Relaxed structures from a DFT study of these cases:
- (cyclopentadienyl)tris(dimethylamido)hafnium adsorbed on a full inhibitor layer of CF3COOH (bound by CF3COOH + NH2* → C2O2F3* + NH3; 3.4 per nm²) on amorphous Si3N4 with 4.3 NH2 and 4.3 NH per nm²
- the reaction N-H* + HfCp(NMe2)3 → N-Hf(C5H5)(NMe2)2* + HNMe2 (HfCp(NMe2)3 = (cyclopentadienyl)tris(dimethylamido)hafnium) at a full inhibitor layer of CF3COOH (bound by CF3COOH + NH2* → C2O2F3* + NH3; 3.4 per nm²) on amorphous Si3N4 with 4.3 NH2 and 4.3 NH per nm²
- the reaction [C2F3O2]* + HfCp(NMe2)3 → NMe2* + [C2F3O2]Hf(C5H5)(NMe2)2 (HfCp(NMe2)3 = (cyclopentadienyl)tris(dimethylamido)hafnium) at a full inhibitor layer of CF3COOH (bound by CF3COOH + NH2* → C2O2F3* + NH3; 3.4 per nm²) on amorphous Si3N4 with 4.3 NH2 and 4.3 NH per nm²
- (cyclopentadienyl)tris(dimethylamido)hafnium adsorbed on a full inhibitor layer of CF3COOH (bound by CF3COOH + NH2* → C2O2F3* + NH3; 3.4 per nm²), less one molecule per cell, on amorphous Si3N4 with 4.3 NH2 and 4.3 NH per nm²
- the reaction N-H* + HfCp(NMe2)3 → N-Hf(C5H5)(NMe2)2* + HNMe2 (HfCp(NMe2)3 = (cyclopentadienyl)tris(dimethylamido)hafnium) at a full inhibitor layer of CF3COOH (bound by CF3COOH + NH2* → C2O2F3* + NH3; 3.4 per nm²), less one molecule per cell, on amorphous Si3N4 with 4.3 NH2 and 4.3 NH per nm²
- the reaction [C2F3O2]* + HfCp(NMe2)3 → NMe2* + [C2F3O2]Hf(C5H5)(NMe2)2 (HfCp(NMe2)3 = (cyclopentadienyl)tris(dimethylamido)hafnium) at a full inhibitor layer of CF3COOH (bound by CF3COOH + NH2* → C2O2F3* + NH3; 3.4 per nm²), less one molecule per cell, on amorphous Si3N4 with 4.3 NH2 and 4.3 NH per nm²

They can include metastable forms and reference structures, such as a clean host or a free molecule. Learned potentials proposed many of the starting structures, and made any amorphous part.

A slab (C17F12H36HfN44O8Si31), relaxed in r2SCAN+rVV10 with the first 39 atoms held:
149
Lattice="10.7284 0 0 0.5929 10.8538 0 0 0 30" pbc="T T F"
H 2.188 4.547 6
H 5.754 2.33 6.18
H 10.494 4.261 6.169
H 3.997 7.335 6.398
H 6.981 8.052 6.417
H 3.483 2.948 6.589
H 6.258 10.457 6.727
H 5.228 4.859 6.786
Si 1.007 4.577 6.898
H 1.956 8.568 7.009
H 10.335 1.802 7.178
N 3.734 6.919 7.282
Si 5.192 1.868 7.478
N 3.711 2.662 7.536
N 8.811 6.255 7.483
H 2.967 10.382 7.474
N 5.474 0.144 7.553
H 8.732 0.884 7.606
H 11.187 8.916 7.608
N 0.959 6.191 7.706
Si 7.428 7.49 7.714
N 8.138 0.096 7.828
Si 4.791 5.75 7.882
Si 2.231 7.385 7.867
N 10.335 8.554 8.019
N 1.193 3.546 8.275
Si 10.277 6.88 8.401
N 3.258 10.443 8.433
Si 10.619 2.415 8.501
N 6.178 6.616 8.522
Si 6.697 0.455 8.707
N 6.376 2.136 8.839
Si 2.889 3.427 8.774
Si 9.291 9.658 8.783
Si 8.696 4.95 8.914
N 7.897 8.588 8.904
N 9.094 3.269 8.985
N 3.942 4.813 9.137
N 2.371 7.853 9.543
Si 2.252 0.793 9.616
N 0.534 1.155 9.598
Si 3.465 9.268 9.646
Si 7.486 3.035 9.849
N 9.81 5.956 9.791
N 7.273 4.744 9.891
N 3.104 2.244 9.958
Si 6.62 8.912 10.026
N 4.959 8.649 10.053
Si 6.414 6.2 10.214
N 7.108 10.519 10.324
N 9.66 10.518 10.317
Si 3.947 5.084 10.824
N 3.386 10.565 10.821
Si 10.532 0.257 10.943
Si 1.949 7.082 11.11
N 7.045 7.584 11.067
N 2.302 5.342 11.229
N 5.003 6.297 11.244
N 7.749 2.474 11.492
Si 10.031 5.76 11.463
Si 8.432 10.282 11.48
Si 3.701 2.439 11.557
N 4.726 3.76 11.551
Si 4.657 7.942 11.661
N 0.944 9.673 11.672
N 10.527 4.119 11.842
N 11.105 7.057 11.782
N 4.733 1.232 12.158
Si 1.462 4.219 12.247
N 2.994 7.991 12.183
N 10.486 1.373 12.343
Si 9.408 2.791 12.345
Si 4.34 10.69 12.277
N 8.951 8.825 12.365
Si 6.43 1.666 12.477
N 2.228 2.692 12.454
H 4.984 4.06 12.49
N 8.708 6.003 12.51
Si 7.926 7.479 12.485
Si 10.63 8.562 12.514
N 5.246 9.265 12.641
N 7.37 0.319 12.838
Si 2.072 9.339 12.96
Si 1.324 1.423 13.189
H 8.49 5.253 13.168
N 2.903 10.832 13.342
H 5.461 9.16 13.627
O 3.803 5.065 13.729
H 7.763 10.608 13.651
O 1.549 4.925 13.828
N 8.982 3.335 13.898
O 7.073 7.63 13.94
O 6.258 2.48 13.975
N 0.797 8.761 14.01
C 2.744 5.271 14.259
H 9.062 0.455 14.377
H 8.215 2.965 14.434
H 9.742 3.606 14.509
O 6.536 5.503 14.501
C 6.628 6.668 14.745
O 1.07 1.982 14.801
H 9.868 6.333 14.822
O 5.47 0.599 14.965
C 5.859 1.733 15.01
O 3.277 2.286 15.152
C 8.95 0.131 15.397
F 3.462 7.167 15.381
H 7.846 9.532 15.353
C 2.144 2.275 15.539
C 2.779 6.027 15.58
C 9.699 6.105 15.878
F 5.597 8.444 15.948
C 8.6 10.064 15.908
H 8.648 5.818 16.008
H 2.399 10.727 15.95
H 10.287 5.21 16.109
F 1.589 6.321 16.055
C 6.266 7.289 16.117
Hf 10.882 8.955 16.05
H 3.738 9.631 16.21
H 10.528 1.279 16.386
C 6.059 2.472 16.351
F 5.47 3.658 16.385
C 9.761 0.549 16.466
F 7.387 2.669 16.532
F 3.413 5.294 16.495
N 10.067 7.22 16.718
C 2.848 10.055 16.685
F 7.376 7.583 16.793
F 5.557 6.465 16.864
C 1.843 2.709 17.012
F 1.042 3.79 16.994
N 1.902 9.028 17.066
C 8.834 9.932 17.298
F 5.612 1.73 17.357
H 3.183 10.651 17.544
F 2.978 3.018 17.616
C 9.925 10.749 17.64
F 1.242 1.78 17.761
H 3.379 7.821 17.961
H 8.289 9.295 17.973
C 9.87 6.915 18.118
C 2.394 8.255 18.184
H 8.836 6.619 18.342
H 10.52 6.084 18.432
H 1.718 7.436 18.424
H 9.766 0.009 18.623
H 10.116 7.774 18.749
H 2.515 8.88 19.082

A slab (C8F12H20N42O8Si31), relaxed in r2SCAN+rVV10 with the first 39 atoms held:
121
Lattice="10.7284 0 0 0.5929 10.8538 0 0 0 25" pbc="T T F"
H 2.188 4.547 6
H 5.754 2.33 6.18
H 10.494 4.261 6.169
H 3.997 7.335 6.398
H 6.981 8.052 6.418
H 3.483 2.948 6.589
H 6.258 10.457 6.727
H 5.228 4.859 6.786
Si 1.007 4.577 6.898
H 1.956 8.568 7.009
H 10.335 1.802 7.179
N 3.734 6.919 7.282
Si 5.192 1.868 7.478
N 3.711 2.662 7.536
N 8.811 6.255 7.483
H 2.967 10.382 7.474
N 5.474 0.144 7.553
H 8.732 0.884 7.606
H 11.187 8.916 7.608
N 0.959 6.191 7.706
Si 7.428 7.49 7.714
N 8.138 0.096 7.828
Si 4.791 5.75 7.882
Si 2.231 7.385 7.867
N 10.335 8.554 8.019
N 1.193 3.546 8.275
Si 10.277 6.88 8.401
N 3.258 10.443 8.433
Si 10.619 2.415 8.501
N 6.178 6.616 8.522
Si 6.697 0.455 8.707
N 6.376 2.136 8.839
Si 2.889 3.427 8.774
Si 9.291 9.658 8.783
Si 8.696 4.95 8.914
N 7.897 8.588 8.904
N 9.094 3.269 8.985
N 3.942 4.813 9.137
N 2.371 7.853 9.543
Si 2.266 0.801 9.61
N 0.547 1.149 9.564
Si 3.477 9.264 9.64
Si 7.488 3.034 9.843
N 9.798 5.962 9.789
N 7.272 4.743 9.89
N 3.093 2.267 9.991
N 4.978 8.653 10.04
Si 6.638 8.917 10.036
Si 6.414 6.199 10.215
N 7.111 10.529 10.341
N 9.652 10.537 10.299
Si 3.931 5.088 10.83
N 3.413 10.569 10.806
Si 10.529 0.269 10.895
Si 1.963 7.073 11.106
N 7.028 7.585 11.089
N 4.999 6.294 11.229
N 2.299 5.338 11.271
N 7.744 2.47 11.478
Si 10.029 5.757 11.457
Si 8.443 10.32 11.494
Si 3.675 2.451 11.607
Si 4.693 7.943 11.643
N 0.966 9.68 11.598
N 4.658 3.8 11.655
N 10.516 4.11 11.814
N 11.112 7.054 11.751
N 3.025 7.997 12.147
N 4.749 1.248 12.163
N 10.478 1.367 12.269
Si 9.404 2.777 12.319
Si 1.437 4.219 12.288
N 8.967 8.838 12.306
Si 4.372 10.7 12.253
Si 10.641 8.575 12.428
Si 6.448 1.678 12.491
N 2.217 2.696 12.539
N 8.725 6.025 12.529
Si 7.94 7.504 12.498
H 4.878 4.12 12.597
N 5.261 9.271 12.639
N 7.414 0.35 12.881
Si 2.127 9.366 12.852
Si 1.282 1.384 13.172
H 8.555 5.294 13.221
N 2.933 10.838 13.306
H 5.266 9.122 13.643
H 7.947 10.663 13.736
O 6.232 2.592 13.921
N 8.987 3.323 13.882
O 1.347 4.877 13.874
O 7.031 7.511 13.927
N 0.843 8.832 13.866
O 3.54 5.374 14.122
H 8.279 2.872 14.437
H 9.77 3.566 14.476
C 2.409 5.326 14.521
O 0.77 1.747 14.734
H 0.875 8.256 14.692
C 5.784 1.941 15.004
C 7.233 8.239 15.021
O 5.483 0.782 15.066
O 8.093 9.049 15.214
O 2.801 2.165 15.639
F 4.939 8.338 15.557
C 1.627 1.959 15.732
C 2.024 5.792 15.946
F 0.881 6.508 15.932
F 5.083 3.979 16.025
C 6.132 7.938 16.064
C 5.794 2.872 16.236
F 6.052 6.634 16.325
F 7.076 3.242 16.468
F 2.98 6.541 16.473
F 1.821 4.731 16.737
C 0.878 1.882 17.081
F 10.516 2.667 17.061
F 6.346 8.598 17.187
F 0.476 0.622 17.295
F 5.339 2.251 17.308
F 1.658 2.258 18.082

A slab (C19F12H43HfN45O8Si31), relaxed in r2SCAN+rVV10 with the first 39 atoms held:
159
Lattice="10.7284 0 0 0.5929 10.8538 0 0 0 30" pbc="T T F"
H 2.188 4.547 6
H 5.754 2.33 6.18
H 10.494 4.261 6.169
H 3.997 7.335 6.398
H 6.981 8.052 6.418
H 3.483 2.948 6.589
H 6.258 10.457 6.727
H 5.228 4.859 6.786
Si 1.007 4.577 6.898
H 1.956 8.568 7.009
H 10.335 1.802 7.178
N 3.734 6.919 7.282
Si 5.192 1.868 7.478
N 3.711 2.662 7.536
N 8.811 6.255 7.483
H 2.967 10.382 7.474
N 5.474 0.144 7.553
H 8.732 0.884 7.606
H 11.187 8.916 7.608
N 0.959 6.191 7.706
Si 7.428 7.49 7.714
N 8.138 0.096 7.828
Si 4.791 5.75 7.882
Si 2.231 7.385 7.867
N 10.335 8.554 8.019
N 1.193 3.546 8.275
Si 10.277 6.88 8.401
N 3.258 10.443 8.433
Si 10.619 2.415 8.501
N 6.178 6.616 8.522
Si 6.697 0.455 8.707
N 6.376 2.136 8.839
Si 2.889 3.427 8.774
Si 9.291 9.658 8.783
Si 8.696 4.95 8.914
N 7.897 8.588 8.904
N 9.094 3.269 8.985
N 3.942 4.813 9.137
N 2.371 7.853 9.543
Si 2.259 0.797 9.614
N 0.542 1.147 9.565
Si 3.478 9.264 9.639
Si 7.489 3.034 9.837
N 9.798 5.962 9.787
N 7.272 4.742 9.89
N 3.084 2.264 9.989
N 4.979 8.65 10.047
Si 6.639 8.917 10.039
Si 6.417 6.198 10.215
N 7.109 10.529 10.342
N 9.65 10.529 10.305
Si 3.936 5.084 10.829
N 3.411 10.563 10.807
Si 10.523 0.276 10.904
Si 1.965 7.069 11.105
N 7.037 7.583 11.09
N 5.005 6.289 11.236
N 2.304 5.336 11.271
N 7.743 2.464 11.465
Si 10.032 5.756 11.453
Si 8.44 10.326 11.502
Si 3.666 2.446 11.605
N 4.665 3.788 11.637
Si 4.689 7.938 11.647
N 0.963 9.688 11.611
N 11.111 7.058 11.742
N 10.52 4.112 11.805
N 4.743 1.244 12.158
N 3.024 7.99 12.154
N 10.462 1.37 12.27
Si 9.403 2.782 12.313
Si 1.438 4.211 12.285
N 8.966 8.847 12.332
Si 4.362 10.696 12.262
Si 10.643 8.574 12.424
Si 6.439 1.681 12.463
N 8.732 6.027 12.528
Si 7.945 7.504 12.499
N 2.225 2.694 12.553
H 4.891 4.109 12.576
N 5.268 9.264 12.643
N 7.394 0.357 12.887
Si 2.128 9.37 12.856
Si 1.253 1.408 13.24
H 8.575 5.294 13.225
N 2.94 10.83 13.317
H 5.317 9.13 13.647
H 7.865 10.635 13.717
O 6.245 2.635 13.875
N 8.972 3.364 13.862
O 1.362 4.929 13.853
N 0.843 8.812 13.872
O 7.079 7.483 13.962
O 3.594 5.124 14.15
H 8.247 2.921 14.402
H 9.785 3.506 14.454
C 2.452 5.216 14.523
H 0.921 8.163 14.64
H 9.707 0.784 14.795
N 0.787 1.869 14.813
C 5.719 2.094 14.971
O 5.239 1.001 15.089
C 7.246 8.218 15.052
O 7.757 9.3 15.142
H 2.688 2.699 15.175
C 10.469 1.113 15.501
C 1.862 2.243 15.723
F 5.703 4.317 15.853
C 2.151 5.759 15.938
F 2.339 7.1 15.93
H 0.158 0.221 15.983
F 5.405 7.109 16.056
C 5.894 3.043 16.177
H 2.264 1.372 16.257
H 10.007 1.727 16.279
F 0.901 5.527 16.336
C 6.668 7.493 16.288
H 1.493 2.957 16.463
F 7.157 2.906 16.629
F 7.405 6.405 16.552
H 3.136 9.53 16.596
F 2.989 5.238 16.83
H 0.55 9.295 17.057
F 5.057 2.719 17.16
F 6.686 8.285 17.351
H 10.638 7.695 17.459
H 9.62 9.143 17.631
C 3.526 9.511 17.606
H 3.756 0.715 17.847
C 10.639 8.752 17.762
H 3.091 7.431 18.295
C 4.173 10.59 18.262
O 10.384 2.995 18.396
C 3.505 8.405 18.493
O 0.749 1.083 18.817
C 0.569 2.362 18.865
F 2.881 2.937 18.918
N 11.106 8.916 19.127
Hf 1.986 10.103 19.45
C 1.725 3.101 19.592
C 4.534 10.161 19.554
F 1.498 4.408 19.699
C 4.114 8.814 19.702
H 10.452 7.01 19.764
C 10.366 8.07 20.041
H 9.295 8.321 20.037
H 5.021 10.765 20.305
H 4.239 8.196 20.578
F 1.913 2.609 20.833
H 10.175 0.036 21.022
H 10.741 8.184 21.059
N 2.027 10.28 21.447
C 0.737 10.819 21.867
H 3.9 9.791 22.246
H 0.252 0.972 22.291
C 2.94 10.195 22.56
H 10.989 10.176 22.618
H 2.521 0.332 23.004
H 2.539 9.549 23.353

A slab (C8F9H26N43O6Si31), relaxed in r2SCAN+rVV10 with the first 39 atoms held:
123
Lattice="10.7284 0 0 0.5929 10.8538 0 0 0 30" pbc="T T F"
H 2.188 4.547 6
H 5.754 2.33 6.18
H 10.494 4.261 6.169
H 3.997 7.335 6.398
H 6.981 8.052 6.417
H 3.483 2.948 6.589
H 6.258 10.457 6.727
H 5.228 4.859 6.786
Si 1.007 4.577 6.898
H 1.956 8.568 7.009
H 10.335 1.802 7.178
N 3.734 6.919 7.282
Si 5.192 1.868 7.478
N 3.711 2.662 7.536
N 8.811 6.255 7.483
H 2.967 10.382 7.474
N 5.474 0.144 7.553
H 8.732 0.884 7.606
H 11.187 8.916 7.608
N 0.959 6.191 7.706
Si 7.428 7.49 7.714
N 8.138 0.096 7.828
Si 4.791 5.75 7.882
Si 2.231 7.385 7.867
N 10.335 8.554 8.019
N 1.193 3.546 8.275
Si 10.277 6.88 8.401
N 3.258 10.443 8.433
Si 10.619 2.415 8.501
N 6.178 6.616 8.522
Si 6.697 0.455 8.707
N 6.376 2.136 8.839
Si 2.889 3.427 8.774
Si 9.291 9.658 8.783
Si 8.696 4.95 8.914
N 7.897 8.588 8.904
N 9.094 3.269 8.985
N 3.942 4.813 9.137
N 2.371 7.853 9.543
Si 2.258 0.797 9.615
N 0.54 1.147 9.568
Si 3.478 9.264 9.639
Si 7.489 3.033 9.838
N 9.802 5.957 9.786
N 7.272 4.741 9.889
N 3.079 2.267 9.994
N 4.976 8.648 10.043
Si 6.636 8.916 10.036
Si 6.416 6.197 10.212
N 7.108 10.528 10.341
N 9.649 10.529 10.308
Si 3.934 5.087 10.829
N 3.412 10.563 10.806
Si 10.524 0.276 10.909
Si 1.964 7.073 11.103
N 7.041 7.58 11.078
N 5.005 6.292 11.234
N 2.303 5.339 11.269
N 7.743 2.464 11.47
Si 10.039 5.753 11.452
Si 8.437 10.321 11.502
Si 3.663 2.45 11.61
N 4.663 3.792 11.641
Si 4.687 7.94 11.647
N 0.963 9.685 11.609
N 11.111 7.06 11.741
N 10.527 4.111 11.817
N 4.742 1.247 12.156
N 3.022 7.994 12.154
N 10.467 1.371 12.279
Si 9.406 2.781 12.316
Si 1.445 4.219 12.297
N 8.961 8.843 12.339
Si 4.363 10.698 12.26
Si 10.64 8.574 12.425
Si 6.438 1.678 12.465
N 8.733 6.021 12.518
Si 7.943 7.495 12.485
N 2.229 2.702 12.572
H 4.887 4.118 12.58
N 5.273 9.268 12.632
N 7.391 0.351 12.89
Si 2.128 9.374 12.859
H 8.576 5.294 13.22
Si 1.258 1.411 13.253
N 2.941 10.835 13.314
H 5.378 9.147 13.633
H 7.834 10.624 13.711
O 6.231 2.612 13.894
N 8.965 3.358 13.865
O 1.382 4.971 13.852
O 7.056 7.456 13.927
N 0.838 8.824 13.87
O 3.608 5.293 14.071
H 8.217 2.939 14.391
H 9.772 3.491 14.467
C 2.47 5.389 14.454
H 0.888 8.229 14.681
H 9.726 0.754 14.813
N 0.793 1.858 14.835
O 5.286 0.898 15.045
C 5.708 2.018 14.966
C 7.273 8.103 15.062
H 2.642 2.79 15.22
O 7.684 9.222 15.2
C 10.482 1.094 15.521
C 1.862 2.242 15.753
C 2.188 6.064 15.817
F 2.739 7.288 15.835
F 5.355 4.18 15.909
H 0.168 0.211 16.024
F 0.881 6.2 16.072
H 2.331 1.37 16.227
C 5.782 2.953 16.192
F 7.519 6.037 16.192
F 5.557 6.979 16.229
H 9.998 1.72 16.279
C 6.876 7.212 16.26
H 1.464 2.889 16.541
F 7.073 3.034 16.583
F 2.737 5.349 16.801
F 5.067 2.472 17.2
F 7.18 7.793 17.412

A molecule (C11F3H17HfN2O2), relaxed in r2SCAN+rVV10:
36
C11F3H17HfN2O2
O 1.915 0.569 -0.982
C 1.369 1.427 -1.726
O 0.131 1.575 -1.776
C 2.282 2.279 -2.626
F 3.338 2.734 -1.943
F 2.737 1.521 -3.639
F 1.635 3.321 -3.145
Hf -0.064 -0.171 -0.2
C -1.381 -0.988 -2.155
C -0.147 -1.683 -2.218
C -0.066 -2.532 -1.095
C -1.241 -2.346 -0.323
C -2.061 -1.402 -0.99
H -1.72 -0.241 -2.857
H 0.606 -1.57 -2.984
H 0.763 -3.176 -0.847
H -1.48 -2.84 0.607
H -3.022 -1.044 -0.652
C 1.741 0.096 2.012
N 0.936 -0.942 1.378
C 1.208 -2.223 1.984
H 1.522 1.084 1.593
H 1.537 0.153 3.09
H 2.815 -0.088 1.876
H 0.976 -2.209 3.059
H 0.614 -3.011 1.526
H 2.268 -2.496 1.889
C -2.228 1.961 0.157
N -1.264 1.11 0.833
C -1.506 1.126 2.263
H -2.132 3.006 0.485
H -2.086 1.946 -0.923
H -3.26 1.647 0.376
H -0.821 0.458 2.781
H -2.533 0.809 2.498
H -1.384 2.139 2.673

A molecule (C11F3H17HfN2O2), relaxed in r2SCAN+rVV10:
36
C11F3H17HfN2O2
O -0.659 0.969 -2.063
C 0.551 1.182 -2.278
O 1.456 0.768 -1.505
C 0.979 1.924 -3.557
F -0.018 2.644 -4.069
F 2.014 2.736 -3.325
F 1.358 1.019 -4.479
Hf -0.033 -0.225 -0.13
C -1.287 -1.91 -1.475
C 0.083 -2.213 -1.679
C 0.623 -2.642 -0.449
C -0.407 -2.584 0.523
C -1.593 -2.147 -0.118
H -1.966 -1.527 -2.222
H 0.622 -2.115 -2.61
H 1.65 -2.923 -0.273
H -0.315 -2.837 1.568
H -2.552 -1.997 0.355
C 1.877 1.171 1.484
N 1.39 -0.192 1.305
C 2.171 -1.109 2.1
H 1.27 1.889 0.921
H 1.831 1.473 2.539
H 2.914 1.277 1.142
H 2.1 -0.865 3.17
H 1.832 -2.134 1.968
H 3.237 -1.065 1.832
C -1.448 1.264 2.238
N -1.425 0.907 0.832
C -2.704 1.224 0.22
H -2.267 0.753 2.767
H -0.513 0.991 2.723
H -1.608 2.344 2.37
H -2.724 0.938 -0.832
H -2.911 2.301 0.27
H -3.53 0.71 0.735

A molecule (C11F3H17HfN2O2), relaxed in r2SCAN+rVV10:
36
C11F3H17HfN2O2
O 1.322 1.357 -1.169
C 0.362 1.869 -1.808
O -0.807 1.447 -1.706
C 0.684 3.03 -2.767
F 1.423 3.961 -2.154
F 1.387 2.562 -3.813
F -0.42 3.609 -3.234
Hf -0.006 -0.182 -0.198
C -1.059 -1.519 -2.022
C 0.337 -1.59 -2.264
C 0.927 -2.303 -1.2
C -0.099 -2.654 -0.287
C -1.331 -2.182 -0.807
H -1.781 -1.008 -2.642
H 0.857 -1.159 -3.106
H 1.98 -2.507 -1.083
H 0.026 -3.195 0.638
H -2.298 -2.288 -0.341
C 2.311 -1.433 1.718
N 1.422 -0.413 1.215
C 1.754 0.878 1.804
H 3.36 -1.201 1.485
H 2.237 -1.516 2.812
H 2.077 -2.406 1.292
H 2.768 1.197 1.531
H 1.063 1.66 1.469
H 1.689 0.843 2.9
C -2.828 0.765 0.509
N -1.51 0.439 1.027
C -1.554 0.357 2.474
H -3.164 1.746 0.872
H -2.83 0.804 -0.58
H -3.577 0.026 0.831
H -0.584 0.071 2.876
H -2.293 -0.386 2.81
H -1.846 1.32 2.916

A slab (C17F9H45HfN46O6Si31), relaxed in r2SCAN+rVV10 with the first 39 atoms held:
155
Lattice="10.7284 0 0 0.5929 10.8538 0 0 0 30" pbc="T T F"
H 2.188 4.547 6
H 5.754 2.33 6.18
H 10.494 4.261 6.169
H 3.997 7.335 6.398
H 6.981 8.052 6.418
H 3.483 2.948 6.589
H 6.258 10.457 6.727
H 5.228 4.859 6.786
Si 1.007 4.577 6.898
H 1.956 8.568 7.009
H 10.335 1.802 7.178
N 3.734 6.919 7.282
Si 5.192 1.868 7.478
N 3.711 2.662 7.536
N 8.811 6.255 7.483
H 2.967 10.382 7.474
N 5.474 0.144 7.553
H 8.732 0.884 7.606
H 11.187 8.916 7.608
N 0.959 6.191 7.706
Si 7.428 7.49 7.714
N 8.138 0.096 7.828
Si 4.791 5.75 7.882
Si 2.231 7.385 7.867
N 10.335 8.554 8.019
N 1.193 3.546 8.275
Si 10.277 6.88 8.401
N 3.258 10.443 8.433
Si 10.619 2.415 8.501
N 6.178 6.616 8.522
Si 6.697 0.455 8.707
N 6.376 2.136 8.839
Si 2.889 3.427 8.774
Si 9.291 9.658 8.783
Si 8.696 4.95 8.914
N 7.897 8.588 8.904
N 9.094 3.269 8.985
N 3.942 4.813 9.137
N 2.371 7.853 9.543
Si 2.257 0.795 9.613
N 0.534 1.132 9.56
Si 3.482 9.263 9.636
Si 7.501 3.028 9.842
N 9.803 5.959 9.79
N 7.273 4.74 9.888
N 3.076 2.258 9.99
N 4.978 8.642 10.036
Si 6.639 8.915 10.037
Si 6.418 6.194 10.211
N 7.099 10.527 10.342
N 9.642 10.502 10.321
Si 3.929 5.098 10.828
N 3.413 10.563 10.811
Si 10.524 0.249 10.896
Si 1.948 7.083 11.105
N 7.058 7.576 11.074
N 5.01 6.295 11.242
N 2.295 5.351 11.274
N 7.807 2.468 11.455
Si 10.029 5.75 11.457
Si 8.413 10.338 11.516
Si 3.684 2.444 11.602
N 4.645 3.794 11.587
Si 4.68 7.942 11.64
N 0.955 9.666 11.619
N 10.519 4.11 11.821
N 11.095 7.061 11.758
N 4.751 1.258 12.217
N 3.018 7.994 12.154
N 10.506 1.348 12.267
Si 9.43 2.754 12.299
Si 1.445 4.218 12.283
Si 4.385 10.705 12.256
N 8.934 8.856 12.399
N 2.223 2.699 12.545
H 5.068 4.003 12.493
N 8.732 6.018 12.539
Si 7.929 7.487 12.501
Si 10.621 8.573 12.452
Si 6.464 1.788 12.558
N 5.273 9.267 12.616
N 7.402 0.403 12.879
Si 2.127 9.36 12.86
Si 1.3 1.378 13.168
H 8.517 5.311 13.237
N 2.941 10.827 13.316
H 5.473 9.129 13.6
N 6.171 2.903 13.794
H 7.953 10.771 13.764
N 9.056 3.185 13.913
O 1.347 4.891 13.867
O 6.989 7.551 13.932
N 0.842 8.825 13.889
H 6.894 3.493 14.176
O 3.516 5.447 14.206
H 9.793 3.667 14.41
H 8.651 2.486 14.527
H 5.434 2.71 14.457
C 2.362 5.392 14.538
H 0.894 8.239 14.707
O 0.826 1.732 14.76
O 7.172 5.504 14.898
C 6.763 6.629 14.857
H 7.629 9.634 15.497
O 2.871 2.163 15.644
F 5.094 8.169 15.65
C 1.688 1.985 15.732
C 1.908 5.926 15.92
C 7.512 10.627 15.905
F 0.583 6.128 15.983
C 5.933 7.191 16.034
H 9.029 0.456 16.145
H 5.298 10.833 16.093
C 5.691 0.398 16.225
F 2.51 7.087 16.193
C 7.973 0.658 16.255
F 5.235 6.236 16.627
H 9.434 8.899 16.603
C 5.984 1.655 16.801
C 7.393 1.82 16.812
F 2.237 5.043 16.871
F 6.787 7.71 16.933
F 10.626 2.864 17.03
C 0.946 2.023 17.088
H 5.258 2.37 17.161
H 7.925 2.676 17.198
F 0.476 0.799 17.386
C 9.708 8.645 17.627
H 10.788 8.838 17.742
H 9.563 7.562 17.753
F 1.747 2.415 18.068
H 3.775 9.896 18.211
H 3.855 0.672 18.412
Hf 7.465 10.816 18.444
N 8.933 9.396 18.59
C 4.396 10.533 18.863
H 5.01 7.976 19.116
N 5.716 9.972 19.062
H 9.271 1.416 19.28
C 5.628 8.674 19.703
H 6.616 8.226 19.815
H 3.857 10.636 19.817
H 8.558 2.913 19.912
C 9.353 9.034 19.937
N 7.311 1.192 20.008
C 8.614 1.822 20.056
H 9.187 7.964 20.133
H 10.426 9.229 20.087
H 5.17 8.75 20.7
H 8.801 9.605 20.687
H 5.476 1.175 21.014
H 9.108 1.646 21.024
H 6.271 2.762 20.981
C 6.444 1.677 21.057
H 6.878 1.492 22.052
